Relaxed surfaces of FeGa3 (P42/mnm)

Miller indices refer to the conventional cell with roughly a = 6.3 Å, c = 6.6 Å. A slab's termination, or an adsorbate's site, needn't be the most stable one. Unless it was free, the lattice is the bulk crystal's, which may come from another functional.

A (111) slab with N added as an adsorbate (16 Fe, 48 Ga and 1 N atoms), relaxed in RPBE with the first 36 atoms held:
65
Lattice="8.9392 0 0 0 16.0033 0 0 0 21.5546" pbc="T T F"
Ga 2.291 1.492 5.921
Ga 6.649 1.492 5.921
Ga 4.47 2.81 6.127
Ga 0 10.145 6.118
Ga 1.442 6.967 6.825
Ga 7.498 6.967 6.825
Ga 2.988 14.755 6.814
Ga 5.951 14.755 6.814
Fe 4.47 12.879 7.02
Fe 0 4.975 7.05
Ga 4.47 10.423 7.108
Ga 0 2.44 7.185
Ga 2.235 4.259 7.452
Ga 6.704 4.259 7.452
Ga 2.198 12.164 7.478
Ga 6.741 12.164 7.478
Fe 1.307 0.245 7.688
Fe 7.632 0.245 7.688
Ga 4.47 6.108 7.696
Fe 3.272 8.251 7.742
Fe 5.667 8.251 7.742
Ga 0 14.13 7.716
Fe 4.47 3.791 8.366
Fe 0 11.792 8.366
Ga 3.076 1.705 8.649
Ga 5.863 1.705 8.649
Ga 1.393 9.706 8.649
Ga 7.546 9.706 8.649
Ga 0 5.236 9.347
Ga 4.47 13.237 9.347
Ga 2.235 7.009 9.527
Ga 6.704 7.009 9.527
Ga 2.235 15.011 9.527
Ga 6.704 15.011 9.527
Ga 0 0.781 9.707
Ga 4.47 8.783 9.707
Ga 3.016 4.316 10.305
Ga 5.923 4.316 10.305
Ga 1.462 12.367 10.305
Ga 7.477 12.367 10.305
Fe 4.47 2.219 10.701
Fe 0 10.335 10.768
Ga 4.47 15.894 11.115
Ga 0 7.921 11.344
Fe 1.286 5.766 11.355
Fe 7.653 5.766 11.355
Fe 3.214 13.747 11.4
Fe 5.725 13.747 11.4
Ga 2.242 9.817 11.53
Ga 6.697 9.817 11.53
Ga 2.241 1.76 11.62
Ga 6.698 1.76 11.62
Ga 0 3.572 11.882
Fe 0 1.052 11.999
Fe 4.47 9.015 12.045
Ga 1.39 15.078 12.248
Ga 7.549 15.078 12.248
Ga 2.987 7.202 12.278
Ga 5.952 7.202 12.278
N 4.47 13.058 12.428
Ga 4.47 11.173 12.79
Ga 0 11.904 12.769
Ga 4.47 3.225 12.905
Ga 2.286 4.509 13.104
Ga 6.653 4.509 13.104

A (111) slab (16 Fe and 48 Ga atoms), relaxed in RPBE with the first 36 atoms held:
64
Lattice="8.9392 0 0 0 16.0033 0 0 0 21.5546" pbc="T T F"
Ga 2.291 1.492 5.921
Ga 6.649 1.492 5.921
Ga 4.47 2.81 6.127
Ga 0 10.145 6.118
Ga 1.442 6.967 6.825
Ga 7.498 6.967 6.825
Ga 2.988 14.755 6.814
Ga 5.951 14.755 6.814
Fe 4.47 12.879 7.02
Fe 0 4.975 7.05
Ga 4.47 10.423 7.108
Ga 0 2.44 7.185
Ga 2.235 4.259 7.452
Ga 6.704 4.259 7.452
Ga 2.198 12.164 7.478
Ga 6.741 12.164 7.478
Fe 1.307 0.245 7.688
Fe 7.632 0.245 7.688
Ga 4.47 6.108 7.696
Fe 3.272 8.251 7.742
Fe 5.667 8.251 7.742
Ga 0 14.13 7.716
Fe 4.47 3.791 8.366
Fe 0 11.792 8.366
Ga 3.076 1.705 8.649
Ga 5.863 1.705 8.649
Ga 1.393 9.706 8.649
Ga 7.546 9.706 8.649
Ga 0 5.236 9.347
Ga 4.47 13.237 9.347
Ga 2.235 7.009 9.527
Ga 6.704 7.009 9.527
Ga 2.235 15.011 9.527
Ga 6.704 15.011 9.527
Ga 0 0.781 9.707
Ga 4.47 8.783 9.707
Ga 3.017 4.327 10.314
Ga 5.922 4.327 10.314
Ga 1.507 12.378 10.29
Ga 7.432 12.378 10.29
Fe 4.47 2.247 10.709
Fe 0 10.37 10.774
Ga 0 7.959 11.339
Fe 3.289 13.795 11.313
Fe 5.65 13.795 11.313
Fe 1.29 5.812 11.356
Fe 7.649 5.812 11.356
Ga 4.47 15.946 11.365
Ga 2.234 1.774 11.604
Ga 6.705 1.774 11.604
Ga 2.204 9.914 11.597
Ga 6.735 9.914 11.597
Ga 0 3.597 11.869
Fe 0 1.067 12.002
Fe 4.47 9.167 12.033
Ga 4.47 11.629 11.97
Ga 2.979 7.302 12.234
Ga 5.96 7.302 12.234
Ga 1.429 15.058 12.247
Ga 7.51 15.058 12.247
Ga 0 12.123 12.663
Ga 4.47 3.257 12.905
Ga 2.3 4.563 13.101
Ga 6.64 4.563 13.101

A (001) slab with Ga8 beyond the crystal's formula (12 Fe and 44 Ga atoms), relaxed in r2SCAN:
56
Lattice="8.7471 0 0 0 8.7471 0 0 0 24.0611" pbc="T T F"
Ga 3.313 0.624 7.34
Ga 8.516 1.337 7.347
Ga 4.143 3.036 7.347
Ga 7.686 3.75 7.34
Ga 1.061 4.998 7.34
Ga 4.604 5.711 7.347
Ga 0.231 7.41 7.347
Ga 5.434 8.123 7.34
Ga 6.27 1.856 8.611
Ga 1.896 2.518 8.611
Ga 6.851 6.229 8.611
Ga 2.477 6.891 8.611
Fe 1.409 0.221 8.747
Fe 5.783 4.153 8.747
Fe 2.964 4.595 8.747
Fe 7.338 8.526 8.747
Ga 8.724 1.37 10.297
Ga 4.35 3.003 10.297
Ga 4.397 5.744 10.297
Ga 0.023 7.377 10.297
Ga 3.002 0.11 10.511
Ga 7.376 4.263 10.511
Ga 1.371 4.484 10.511
Ga 5.745 8.637 10.511
Fe 4.377 1.382 12.031
Ga 6.584 2.115 12.031
Ga 2.211 2.258 12.031
Fe 0.003 2.991 12.031
Fe 8.744 5.756 12.031
Ga 6.536 6.489 12.031
Ga 2.163 6.632 12.031
Fe 4.37 7.365 12.031
Ga 3.002 0.11 13.55
Ga 7.376 4.263 13.55
Ga 1.371 4.484 13.55
Ga 5.745 8.637 13.55
Ga 8.724 1.37 13.764
Ga 4.35 3.003 13.764
Ga 4.397 5.744 13.764
Ga 0.023 7.377 13.764
Fe 1.409 0.221 15.314
Fe 5.783 4.153 15.314
Fe 2.964 4.595 15.314
Fe 7.338 8.526 15.314
Ga 6.27 1.856 15.45
Ga 1.896 2.518 15.45
Ga 6.851 6.229 15.45
Ga 2.477 6.891 15.45
Ga 3.313 0.624 16.721
Ga 8.516 1.337 16.714
Ga 4.143 3.036 16.714
Ga 7.686 3.75 16.721
Ga 1.061 4.998 16.721
Ga 4.604 5.711 16.714
Ga 0.231 7.41 16.714
Ga 5.434 8.123 16.721

A (001) slab with Ga10 beyond the crystal's formula (12 Fe and 46 Ga atoms, net moment 1.7 μB), relaxed in r2SCAN:
58
Lattice="6.1851 0 0 0 12.3702 0 0 0 30.1996" pbc="T T F"
Ga 0.378 10.797 8.701
Ga 4.751 12.04 9.954
Ga 2.373 10.356 10.208
Ga 3.802 1.954 10.328
Ga 4.337 8.344 10.438
Ga 1.017 0.451 10.515
Ga 1.89 3.974 10.466
Ga 5.691 5.088 10.571
Ga 0.553 7.253 10.564
Ga 3.112 6.176 11.475
Ga 5.99 2.7 11.641
Ga 0.204 9.649 11.648
Fe 3.97 3.99 11.715
Fe 2.25 8.375 11.731
Fe 4.189 10.364 11.796
Fe 2.008 2.047 11.95
Ga 3.171 0.032 12.158
Ga 2.039 4.074 13.297
Ga 4.16 8.343 13.28
Ga 5.236 5.209 13.439
Ga 0.951 7.154 13.437
Ga 2.188 10.217 13.44
Ga 4.006 2.192 13.493
Ga 5.274 11.414 13.641
Ga 0.964 0.955 13.73
Ga 3.086 6.217 14.898
Fe 0.975 5.222 15.025
Fe 5.203 7.184 15.021
Ga 0 3.093 15.1
Ga 0 9.278 15.1
Fe 5.21 0.963 15.174
Fe 0.982 11.371 15.178
Ga 3.099 12.339 15.302
Ga 5.221 5.23 16.47
Ga 0.911 7.141 16.559
Ga 2.179 3.993 16.707
Ga 0.949 0.976 16.76
Ga 3.997 8.338 16.76
Ga 5.234 11.401 16.763
Ga 4.146 2.111 16.903
Ga 2.025 10.212 16.92
Ga 3.014 6.153 18.041
Fe 4.177 4.138 18.25
Fe 1.996 8.191 18.403
Fe 2.215 2.195 18.484
Fe 3.935 10.181 18.469
Ga 0.195 3.485 18.559
Ga 5.982 8.906 18.552
Ga 3.074 0.009 18.725
Ga 0.494 1.097 19.628
Ga 5.632 11.302 19.636
Ga 4.295 2.211 19.734
Ga 5.168 5.734 19.685
Ga 1.848 10.212 19.762
Ga 2.383 4.231 19.872
Ga 3.812 8.199 19.992
Ga 1.434 6.516 20.246
Ga 5.807 7.759 21.498

A (001) slab with Ga14 beyond the crystal's formula (12 Fe and 50 Ga atoms), relaxed in r2SCAN:
62
Lattice="6.1851 0 0 0 12.3702 0 0 0 30.5563" pbc="T T F"
Ga 3.107 6.221 8.634
Ga 5.415 7.313 8.655
Ga 1.61 8.412 8.712
Ga 5.023 5.353 10.389
Ga 3.867 8.308 10.442
Ga 2.326 4.235 10.506
Ga 1.912 10.183 10.51
Ga 4.256 2.213 10.622
Ga 1.038 6.555 10.625
Ga 0.485 1.146 10.696
Ga 5.656 11.319 10.808
Ga 3.041 12.36 11.666
Fe 2.186 2.195 11.883
Ga 6.05 8.962 11.855
Fe 3.966 10.193 11.942
Ga 0.155 3.448 11.955
Fe 2.043 8.209 12.077
Fe 4.142 4.11 12.167
Ga 3.168 6.2 12.23
Ga 4.115 2.105 13.484
Ga 2.035 10.219 13.459
Ga 0.956 0.984 13.63
Ga 2.203 4.053 13.648
Ga 4.015 8.344 13.63
Ga 5.204 11.391 13.654
Ga 5.234 5.235 13.885
Ga 0.959 7.139 13.851
Ga 3.087 12.357 15.09
Fe 5.204 0.967 15.208
Fe 0.97 11.386 15.187
Ga 0 3.093 15.278
Fe 0.981 5.218 15.349
Ga 0 9.278 15.278
Fe 5.216 7.17 15.369
Ga 3.098 6.198 15.466
Ga 0.951 0.95 16.671
Ga 5.226 11.416 16.705
Ga 3.983 2.132 16.909
Ga 5.229 5.201 16.926
Ga 0.981 7.164 16.902
Ga 2.17 10.212 16.927
Ga 2.07 4.08 17.072
Ga 4.15 8.336 17.098
Ga 3.017 12.355 18.326
Fe 2.044 2.075 18.389
Fe 4.142 10.346 18.479
Ga 6.03 2.738 18.601
Fe 2.219 8.362 18.615
Fe 3.999 3.99 18.673
Ga 0.135 9.593 18.701
Ga 3.144 6.195 18.89
Ga 0.529 7.236 19.748
Ga 1.929 3.972 19.934
Ga 5.7 5.039 19.86
Ga 5.147 12 19.932
Ga 3.859 1.95 20.05
Ga 4.273 8.372 20.046
Ga 2.318 10.247 20.115
Ga 1.162 0.832 20.167
Ga 4.576 10.143 21.844
Ga 0.77 11.242 21.902
Ga 3.079 12.334 21.923

A (001) slab with Ga14 beyond the crystal's formula (12 Fe and 50 Ga atoms, net moment 0.5 μB), relaxed in r2SCAN:
62
Lattice="6.1851 0 0 0 12.3702 0 0 0 30.5563" pbc="T T F"
Ga 3.137 6.255 8.52
Ga 5.448 7.328 8.64
Ga 1.631 8.414 8.669
Ga 5.01 5.403 10.384
Ga 3.867 8.263 10.438
Ga 2.343 4.254 10.496
Ga 1.923 10.18 10.478
Ga 1.064 6.544 10.583
Ga 0.504 1.131 10.655
Ga 4.275 2.17 10.659
Ga 5.663 11.31 10.759
Ga 3.036 12.356 11.654
Ga 6.042 8.939 11.822
Fe 2.188 2.19 11.869
Ga 0.164 3.45 11.923
Fe 3.969 10.205 11.916
Fe 4.147 4.098 12.147
Fe 2.044 8.216 12.072
Ga 3.169 6.199 12.268
Ga 4.109 2.1 13.496
Ga 2.031 10.228 13.458
Ga 0.946 0.979 13.619
Ga 4.022 8.355 13.634
Ga 5.219 11.408 13.629
Ga 2.197 4.041 13.653
Ga 5.236 5.232 13.885
Ga 0.95 7.142 13.855
Ga 3.088 12.348 15.083
Fe 5.204 0.968 15.212
Fe 0.973 11.383 15.195
Ga 0 3.093 15.278
Fe 0.981 5.218 15.345
Ga 0 9.278 15.278
Fe 5.213 7.172 15.361
Ga 3.097 6.207 15.474
Ga 0.949 0.953 16.671
Ga 5.236 11.413 16.702
Ga 3.988 2.145 16.904
Ga 5.239 5.206 16.938
Ga 0.966 7.147 16.927
Ga 2.163 10.2 16.923
Ga 2.076 4.085 17.06
Ga 4.155 8.328 17.099
Ga 3.016 12.356 18.288
Fe 2.038 2.087 18.41
Fe 4.141 10.339 18.485
Ga 6.021 2.735 18.633
Fe 2.216 8.351 18.64
Fe 3.997 3.995 18.688
Ga 0.143 9.616 18.734
Ga 3.149 6.199 18.903
Ga 0.522 7.245 19.797
Ga 1.91 4.015 19.897
Ga 5.681 5.054 19.901
Ga 5.121 12.012 19.973
Ga 3.842 1.931 20.06
Ga 4.262 8.375 20.078
Ga 2.318 10.292 20.118
Ga 1.175 0.782 20.172
Ga 4.554 10.141 21.887
Ga 0.737 11.228 21.917
Ga 3.049 12.3 22.036

A (001) slab with Ga12 beyond the crystal's formula (12 Fe and 48 Ga atoms), relaxed in r2SCAN:
60
Lattice="6.1851 0 0 0 12.3702 0 0 0 30.1996" pbc="T T F"
Ga 0.662 5.057 8.446
Ga 2.711 6.503 8.795
Ga 4.932 5.483 10.089
Ga 2.289 4.118 10.239
Ga 0.76 6.998 10.448
Ga 1.985 10.077 10.371
Ga 0.476 1.089 10.519
Ga 4.26 2.185 10.478
Ga 4.063 8.119 10.47
Ga 5.752 11.227 10.475
Ga 3.079 12.356 11.461
Fe 2.164 2.184 11.723
Ga 0.103 3.436 11.676
Fe 4.034 10.203 11.721
Fe 4.083 4.115 11.917
Ga 6.115 9.045 11.859
Ga 3.066 6.161 12.027
Fe 2.11 8.233 11.993
Ga 4.099 2.152 13.315
Ga 2.097 10.271 13.294
Ga 2.137 4.04 13.435
Ga 0.957 0.995 13.456
Ga 4.01 8.309 13.486
Ga 5.208 11.407 13.46
Ga 5.218 5.234 13.654
Ga 0.985 7.115 13.708
Ga 3.08 0.034 14.913
Fe 5.212 0.988 15.007
Fe 0.966 11.41 15.014
Ga 0 3.093 15.1
Ga 0 9.278 15.1
Fe 0.973 5.197 15.192
Fe 5.22 7.145 15.185
Ga 3.105 6.152 15.286
Ga 0.967 0.952 16.545
Ga 5.2 11.44 16.491
Ga 5.228 5.19 16.743
Ga 0.977 7.148 16.739
Ga 2.175 10.246 16.713
Ga 4.048 2.145 16.764
Ga 2.086 4.034 16.885
Ga 4.088 8.284 16.905
Ga 3.119 0.024 18.172
Fe 4.075 10.323 18.207
Fe 2.102 2.07 18.282
Ga 0.07 9.51 18.341
Ga 6.082 2.749 18.524
Fe 4.021 4.001 18.476
Fe 2.151 8.352 18.479
Ga 3.106 6.2 18.739
Ga 1.925 4 19.721
Ga 5.709 5.096 19.681
Ga 0.433 7.328 19.725
Ga 2.122 10.436 19.729
Ga 4.2 8.478 19.829
Ga 5.425 11.557 19.751
Ga 3.896 2.067 19.961
Ga 1.253 0.702 20.11
Ga 3.474 12.052 21.404
Ga 5.523 1.128 21.754

A (001) slab with Ga6 beyond the crystal's formula (12 Fe and 42 Ga atoms), relaxed in r2SCAN:
54
Lattice="6.1851 0 0 0 12.3702 0 0 0 24.0611" pbc="T T F"
Ga 5.04 11.761 7.188
Ga 0.852 0.77 7.276
Ga 1.957 4.029 7.42
Ga 0.572 7.36 7.374
Ga 4.116 8.454 7.39
Ga 4.051 1.959 7.457
Ga 5.62 5.185 7.47
Ga 3.079 6.199 8.54
Ga 0.188 9.625 8.586
Fe 4.01 4.037 8.721
Ga 2.956 12.263 8.733
Fe 2.051 2.051 8.795
Ga 6.088 2.906 8.786
Fe 2.162 8.314 8.757
Fe 4.169 10.326 8.807
Ga 2.103 4.07 10.282
Ga 4.127 8.35 10.267
Ga 2.159 10.245 10.283
Ga 3.971 2.077 10.368
Ga 0.942 7.162 10.43
Ga 5.186 5.224 10.473
Ga 0.979 0.942 10.582
Ga 5.237 11.421 10.556
Ga 3.071 6.255 11.936
Ga 0 3.093 12.031
Fe 0.976 5.206 11.985
Fe 5.208 7.161 11.999
Ga 0 9.278 12.031
Fe 5.209 0.979 12.077
Fe 0.977 11.394 12.062
Ga 3.114 12.3 12.125
Ga 5.206 5.243 13.479
Ga 0.948 7.134 13.505
Ga 0.999 0.961 13.588
Ga 5.243 11.393 13.631
Ga 2.214 4.108 13.694
Ga 4.082 2.115 13.779
Ga 4.026 8.31 13.778
Ga 2.058 10.206 13.794
Fe 2.175 2.148 15.34
Ga 0.097 3.279 15.275
Fe 4.134 4.134 15.266
Ga 3.229 6.293 15.328
Fe 2.016 8.229 15.254
Fe 4.023 10.241 15.304
Ga 5.998 8.93 15.475
Ga 3.107 12.357 15.521
Ga 0.565 1 16.591
Ga 4.228 2.156 16.641
Ga 2.134 4.226 16.604
Ga 2.069 10.101 16.671
Ga 5.613 11.195 16.687
Ga 5.333 5.415 16.785
Ga 1.145 6.795 16.873

A (001) slab with Ga6 beyond the crystal's formula (12 Fe and 42 Ga atoms, net moment 2 μB), relaxed in r2SCAN:
54
Lattice="6.1851 0 0 0 12.3702 0 0 0 24.0611" pbc="T T F"
Ga 5.012 11.751 7.197
Ga 0.889 0.667 7.273
Ga 4.286 8.454 7.32
Ga 3.993 1.911 7.404
Ga 1.93 4.038 7.398
Ga 0.575 7.403 7.352
Ga 5.682 5.249 7.602
Ga 3.103 6.207 8.416
Ga 6.06 2.847 8.643
Fe 3.986 4.009 8.688
Fe 2.269 8.392 8.702
Ga 0.198 9.658 8.668
Fe 2.032 2.026 8.778
Fe 4.154 10.294 8.823
Ga 2.962 12.255 8.809
Ga 2.074 4.05 10.251
Ga 4.158 8.295 10.254
Ga 2.188 10.266 10.348
Ga 3.985 2.09 10.362
Ga 5.21 5.213 10.433
Ga 0.942 7.147 10.373
Ga 0.965 0.96 10.596
Ga 5.206 11.451 10.578
Ga 3.086 6.207 11.865
Ga 0 3.093 12.031
Fe 0.98 5.198 11.975
Fe 5.224 7.155 11.985
Ga 0 9.278 12.031
Fe 5.205 0.987 12.086
Fe 0.961 11.4 12.076
Ga 3.099 12.348 12.196
Ga 5.22 5.225 13.465
Ga 0.979 7.104 13.483
Ga 0.975 0.972 13.628
Ga 2.2 4.096 13.699
Ga 3.998 8.289 13.713
Ga 5.243 11.409 13.688
Ga 4.111 2.135 13.81
Ga 2.027 10.26 13.807
Fe 2.031 8.261 15.238
Fe 4.153 4.159 15.283
Ga 3.223 6.3 15.252
Fe 2.2 2.177 15.373
Ga 0.126 3.338 15.418
Ga 5.987 8.897 15.393
Fe 3.916 10.164 15.359
Ga 3.082 12.348 15.645
Ga 0.503 0.936 16.459
Ga 4.255 2.147 16.663
Ga 2.192 4.274 16.657
Ga 1.899 10.101 16.741
Ga 5.61 11.153 16.709
Ga 5.296 5.518 16.788
Ga 1.173 6.804 16.865

A (001) slab with Ga18 beyond the crystal's formula (8 Fe and 42 Ga atoms), relaxed in r2SCAN:
50
Lattice="6.1851 0 0 0 12.3702 0 0 0 26.952" pbc="T T F"
Ga 2.216 7.999 8.165
Ga 3.759 10.228 8.301
Ga 0.066 9.513 8.522
Ga 3.241 5.558 8.631
Ga 1.553 11.589 8.804
Ga 2.02 3.91 10.074
Ga 5.277 5.382 10.185
Ga 4.19 8.263 10.151
Ga 0.92 1.084 10.286
Ga 5.153 11.402 10.373
Ga 3.797 2.323 10.527
Ga 1.064 7.309 10.503
Ga 2.281 9.832 10.714
Ga 3.013 0.018 11.737
Ga 6.166 3.101 11.698
Fe 5.144 0.978 11.817
Fe 0.946 5.206 11.788
Ga 3.115 6.13 11.799
Fe 5.245 7.122 11.914
Ga 6.092 9.296 11.942
Fe 0.905 11.421 11.883
Ga 0.948 0.986 13.344
Ga 5.208 5.158 13.339
Ga 0.913 7.138 13.433
Ga 5.163 11.452 13.438
Ga 2.07 4.011 13.514
Ga 4.006 8.324 13.519
Ga 4.041 2.107 13.608
Ga 2.116 10.304 13.613
Ga 3 6.167 15.01
Fe 2.153 8.341 15.038
Fe 2.051 2.115 15.135
Fe 3.998 4.041 15.069
Ga 6.105 3.075 15.215
Ga 0.023 9.332 15.153
Fe 4.039 10.257 15.164
Ga 3.073 12.362 15.254
Ga 5.374 5.63 16.238
Ga 0.704 0.769 16.425
Ga 4.156 8.154 16.449
Ga 2.06 4.061 16.579
Ga 4.012 2.008 16.666
Ga 1.097 7.199 16.801
Ga 2.184 10.081 16.767
Ga 5.113 11.553 16.878
Ga 4.646 3.874 18.148
Ga 0.148 9.905 18.321
Ga 3.159 5.95 18.43
Ga 0.666 5.235 18.651
Ga 5.308 7.464 18.787

A (001) slab with Ga18 beyond the crystal's formula (8 Fe and 42 Ga atoms), relaxed in r2SCAN:
50
Lattice="6.1851 0 0 0 12.3702 0 0 0 26.952" pbc="T T F"
Ga 2.209 7.99 8.155
Ga 3.75 10.273 8.274
Ga 0.045 9.463 8.497
Ga 3.188 5.546 8.684
Ga 1.478 11.619 8.749
Ga 1.998 3.839 10.076
Ga 4.229 8.263 10.1
Ga 5.235 5.335 10.215
Ga 0.946 1.1 10.29
Ga 5.191 11.423 10.341
Ga 1.005 7.285 10.444
Ga 3.857 2.349 10.562
Ga 2.258 9.847 10.613
Ga 3.046 0.007 11.725
Ga 6.182 3.097 11.728
Fe 5.176 0.96 11.84
Fe 0.944 5.218 11.776
Ga 3.098 6.154 11.784
Fe 5.225 7.137 11.918
Ga 6.097 9.299 11.933
Fe 0.945 11.403 11.876
Ga 0.976 0.984 13.336
Ga 5.208 5.167 13.33
Ga 0.924 7.146 13.401
Ga 5.184 11.438 13.441
Ga 2.091 4.025 13.511
Ga 4.068 2.108 13.616
Ga 4.017 8.317 13.551
Ga 2.116 10.296 13.622
Ga 3.004 6.164 15.019
Fe 2.133 8.326 15.034
Fe 2.083 2.133 15.112
Fe 4.037 4.06 15.076
Ga 6.139 3.086 15.227
Ga 0.005 9.309 15.168
Fe 4.037 10.245 15.176
Ga 3.089 12.366 15.225
Ga 5.35 5.615 16.339
Ga 0.765 0.744 16.39
Ga 4.098 8.178 16.508
Ga 2.099 4.04 16.611
Ga 4.038 1.992 16.662
Ga 2.142 10.127 16.737
Ga 1.136 7.2 16.852
Ga 5.09 11.624 16.876
Ga 4.57 3.844 18.203
Ga 0.096 9.917 18.268
Ga 3.138 6 18.455
Ga 0.657 5.19 18.678
Ga 5.302 7.473 18.797

A (001) slab with Ga18 beyond the crystal's formula (8 Fe and 42 Ga atoms), relaxed in r2SCAN:
50
Lattice="6.1851 0 0 0 12.3702 0 0 0 26.952" pbc="T T F"
Ga 2.181 8.013 8.19
Ga 3.735 10.263 8.242
Ga 0.026 9.527 8.359
Ga 3.101 5.543 8.67
Ga 1.507 11.612 8.736
Ga 1.951 3.753 10.01
Ga 4.288 8.349 10.101
Ga 5.189 5.297 10.199
Ga 0.957 1.109 10.262
Ga 5.217 11.391 10.317
Ga 0.978 7.315 10.415
Ga 3.88 2.381 10.565
Ga 2.244 9.811 10.622
Ga 0.001 3.087 11.732
Fe 0.962 5.218 11.707
Ga 3.103 6.165 11.741
Ga 3.075 12.363 11.693
Fe 5.197 0.949 11.82
Fe 5.222 7.151 11.903
Fe 0.969 11.409 11.889
Ga 6.092 9.318 11.989
Ga 0.998 1.016 13.331
Ga 5.209 5.167 13.306
Ga 0.927 7.138 13.39
Ga 2.108 3.99 13.469
Ga 5.2 11.472 13.483
Ga 4.09 2.077 13.621
Ga 4.019 8.324 13.562
Ga 2.117 10.295 13.646
Ga 2.999 6.145 14.963
Fe 2.129 8.312 15.049
Fe 2.104 2.143 15.132
Fe 4.062 4.053 15.063
Ga 3.094 0.005 15.22
Ga 0.01 9.298 15.211
Fe 4.055 10.245 15.245
Ga 6.167 3.1 15.259
Ga 5.337 5.651 16.33
Ga 0.788 0.711 16.387
Ga 4.071 8.148 16.537
Ga 2.124 4.072 16.635
Ga 4.05 1.984 16.69
Ga 2.097 10.166 16.753
Ga 1.195 7.113 16.851
Ga 5.044 11.71 16.942
Ga 4.6 3.851 18.216
Ga 0.008 9.92 18.282
Ga 3.118 5.936 18.593
Ga 0.643 5.2 18.71
Ga 5.274 7.45 18.762

A (001) slab with Ga10 beyond the crystal's formula (4 Fe and 22 Ga atoms, net moment 0.6 μB), relaxed in r2SCAN:
26
Lattice="6.1851 0 0 0 6.1851 0 0 0 27.3087" pbc="T T F"
Ga 1.719 0.688 8.738
Ga 4.041 1.824 8.659
Ga 0.165 2.746 8.681
Ga 4.464 3.908 10.367
Ga 5.537 0.861 10.504
Ga 2.285 2.655 10.541
Ga 1.226 5.047 10.477
Ga 3.363 6.149 11.856
Fe 1.275 0.963 12.006
Fe 5.471 5.213 12.036
Ga 0.207 3.065 12.143
Ga 1.227 5.206 13.543
Ga 5.507 0.949 13.576
Ga 2.414 2.144 13.733
Ga 4.319 4.072 13.766
Ga 3.3 0.028 15.165
Fe 4.368 2.13 15.303
Fe 2.378 4.064 15.272
Ga 0.27 3.129 15.453
Ga 5.377 0.438 16.768
Ga 2.445 2.232 16.805
Ga 4.318 4.231 16.832
Ga 1.371 5.369 16.941
Ga 3.258 0.346 18.628
Ga 4.811 2.405 18.571
Ga 0.948 1.269 18.65

A (001) slab with Ga28 beyond the crystal's formula (8 Fe and 52 Ga atoms), relaxed in r2SCAN:
60
Lattice="6.1851 0 0 0 12.3702 0 0 0 27.3087" pbc="T T F"
Ga 2.419 7.127 7.641
Ga 0.393 9.205 7.802
Ga 4.812 11.255 7.903
Ga 4.373 1.348 8
Ga 2.946 9.605 8.128
Ga 0.004 3.043 8.197
Ga 4.93 7.362 8.316
Ga 0.899 5.353 8.628
Ga 1.108 11.637 8.734
Ga 2.037 1.713 8.801
Ga 1.061 7.517 10.215
Ga 5.031 5.697 10.322
Ga 2.302 4.251 10.376
Ga 4.207 2.275 10.502
Ga 3.907 8.433 10.49
Ga 5.233 11.397 10.516
Ga 1.959 10.287 10.654
Ga 0.42 1.054 10.797
Ga 0.072 3.525 11.781
Ga 3.064 0.124 11.938
Fe 2.131 2.287 11.88
Fe 4.084 4.303 11.959
Ga 2.981 6.348 12.074
Ga 6.011 9.245 12.122
Fe 3.904 10.306 12.108
Fe 2.004 8.42 12.169
Ga 4.085 2.338 13.414
Ga 2.133 4.17 13.52
Ga 0.856 1.126 13.631
Ga 1.972 10.391 13.602
Ga 5.22 5.368 13.737
Ga 3.941 8.397 13.702
Ga 5.077 11.534 13.757
Ga 0.951 7.26 13.859
Fe 5.107 1.2 15.172
Ga 6.181 3.238 15.239
Ga 2.906 0.396 15.278
Fe 0.997 5.291 15.27
Fe 0.806 11.579 15.281
Ga 3.134 6.132 15.418
Fe 5.221 7.198 15.352
Ga 6.052 9.408 15.454
Ga 2.441 10.297 16.41
Ga 4.94 11.638 16.671
Ga 0.754 1.202 16.765
Ga 1.032 7.248 16.82
Ga 3.994 2.422 16.898
Ga 5.328 5.297 16.903
Ga 3.836 8.377 16.868
Ga 1.853 4.294 17.276
Ga 0.95 11.475 18.246
Ga 2.169 1.742 18.831
Ga 3.558 11.929 18.839
Ga 4.506 4.091 19.023
Ga 4.696 6.989 19.009
Ga 2.709 9.439 19.134
Ga 5.36 9.808 19.097
Ga 1.064 7.59 19.341
Ga 0.783 3.644 19.727
Ga 2.463 5.509 19.669

A (001) slab with Ga28 beyond the crystal's formula (8 Fe and 52 Ga atoms, net moment 0.7 μB), relaxed in r2SCAN:
60
Lattice="6.1851 0 0 0 12.3702 0 0 0 27.3087" pbc="T T F"
Ga 2.251 7.2 7.654
Ga 0.35 9.152 7.791
Ga 4.853 11.228 7.789
Ga 4.373 1.315 7.955
Ga 0.003 3.014 8.184
Ga 4.785 7.367 8.25
Ga 2.953 9.645 8.194
Ga 0.836 5.35 8.608
Ga 1.11 11.605 8.715
Ga 2.04 1.679 8.791
Ga 1.08 7.521 10.219
Ga 2.321 4.264 10.319
Ga 5.037 5.799 10.343
Ga 5.194 11.311 10.443
Ga 4.21 2.256 10.465
Ga 3.91 8.428 10.516
Ga 1.945 10.294 10.7
Ga 0.404 0.989 10.788
Ga 0.078 3.538 11.681
Fe 2.132 2.265 11.845
Ga 3.104 0.108 11.947
Fe 4.086 4.308 11.933
Ga 2.962 6.346 12.103
Fe 3.908 10.289 12.149
Fe 2.001 8.429 12.215
Ga 6.01 9.244 12.167
Ga 4.1 2.338 13.385
Ga 2.13 4.155 13.476
Ga 0.85 1.092 13.6
Ga 5.236 5.361 13.727
Ga 1.978 10.386 13.664
Ga 3.94 8.4 13.767
Ga 5.082 11.512 13.791
Ga 0.944 7.268 13.906
Ga 0.019 3.207 15.144
Fe 5.104 1.202 15.163
Fe 0.992 5.257 15.231
Ga 2.901 0.441 15.271
Fe 0.815 11.595 15.33
Ga 3.146 6.028 15.428
Fe 5.204 7.193 15.47
Ga 6.043 9.42 15.579
Ga 2.483 10.416 16.531
Ga 4.936 11.694 16.705
Ga 0.734 1.246 16.796
Ga 1.081 7.164 16.821
Ga 4.018 2.516 16.864
Ga 5.355 5.152 16.878
Ga 3.623 8.318 16.889
Ga 1.847 4.176 17.232
Ga 0.935 11.579 18.369
Ga 4.838 6.967 18.817
Ga 2.181 1.794 18.882
Ga 5.373 9.729 18.92
Ga 3.652 12.041 18.918
Ga 4.513 4.056 19.089
Ga 2.696 9.639 19.211
Ga 1.219 7.639 19.317
Ga 2.496 5.519 19.586
Ga 0.782 3.69 19.739
